Computed properties of In2S5 (Cc)

The starting structure is a guess, made by putting other elements into another crystal's structure, and relaxing or resizing it with learned potentials.

We optimised the atoms and lattice with plane-wave r2SCAN in our DFT code, keeping the symmetry. For comparison we relaxed it with the hybrid HSE06 (our DFT code) and PBEsol (our DFT code).

Computing times, on virtual CPUs of a shared AMD EPYC server
Method | k-points | One run
r2SCAN (our DFT code) | 7×7×3 | 2.7 min on 1 CPU
PBEsol (our DFT code) | 7×7×3 | 1.8 min on 1 CPU
MS2 (VASP) | 7×7×3 | not given
TASK (VASP) | 7×7×3 | not given
HSE06 (our DFT code) | 4×4×2 | 2 min on 2 CPUs
Hartree-Fock (VASP) | 4×4×1 | not given
One run is the wall time to compute the 14-atom cell from scratch, at fixed geometry with those k-points, plus any analysis of its bands, orbitals and charges, which differs between methods. Semilocal runs correct the energies, forces and stresses of HSE06 (our DFT code) for a coarse k-mesh, and a single run's time leaves them out.

The formation energy's elemental references include the S8 molecule. The HSE06 k-mesh is coarse, which can put its gap about 0.05 eV off.

data_In2S5
_symmetry_space_group_name_H-M 'Cc'
_symmetry_Int_Tables_number 9
_cell_length_a 3.993
_cell_length_b 14.928
_cell_length_c 11.708
_cell_angle_alpha 90
_cell_angle_beta 92.92
_cell_angle_gamma 90
loop_
_atom_site_label
_atom_site_fract_x
_atom_site_fract_y
_atom_site_fract_z
S1 0.4632 0.4822 0.2583
S2 0.3759 0.1881 0.3843
S3 0.1087 0.1591 0.5268
S4 0.0545 0.2248 0.249
S5 0.4981 0.1013 0.0105
In1 0.4975 0.5025 0.0367
In2 0.4621 0.1175 0.7927

Property | r2SCAN | HSE06 | PBEsol
Band gap (eV) | 1.28 | 1.77 | 1.04
Formation energy (eV/atom) | −0.499 | −0.418 | −0.374
Volume per atom (Å³) | 24.89 | 26.74 | 23.44
Bulk modulus (GPa) | n/a | n/a | 24
Harmonic-mean electron mass (m_e) | 0.295 | n/a | 0.290

In r2SCAN the valence edge is mainly S p; the conduction edge is mainly In s and S p. Hartree-Fock typically makes a semiconductor's gap 5.9 eV too wide. Hartree-Fock in the program VASP disagrees on the band gap, giving 8.00 eV. Hartree-Fock in our DFT code has no result, as its relaxation didn't settle in 14 steps.

At 0 K, r2SCAN finds no imaginary vibration at the zone centre.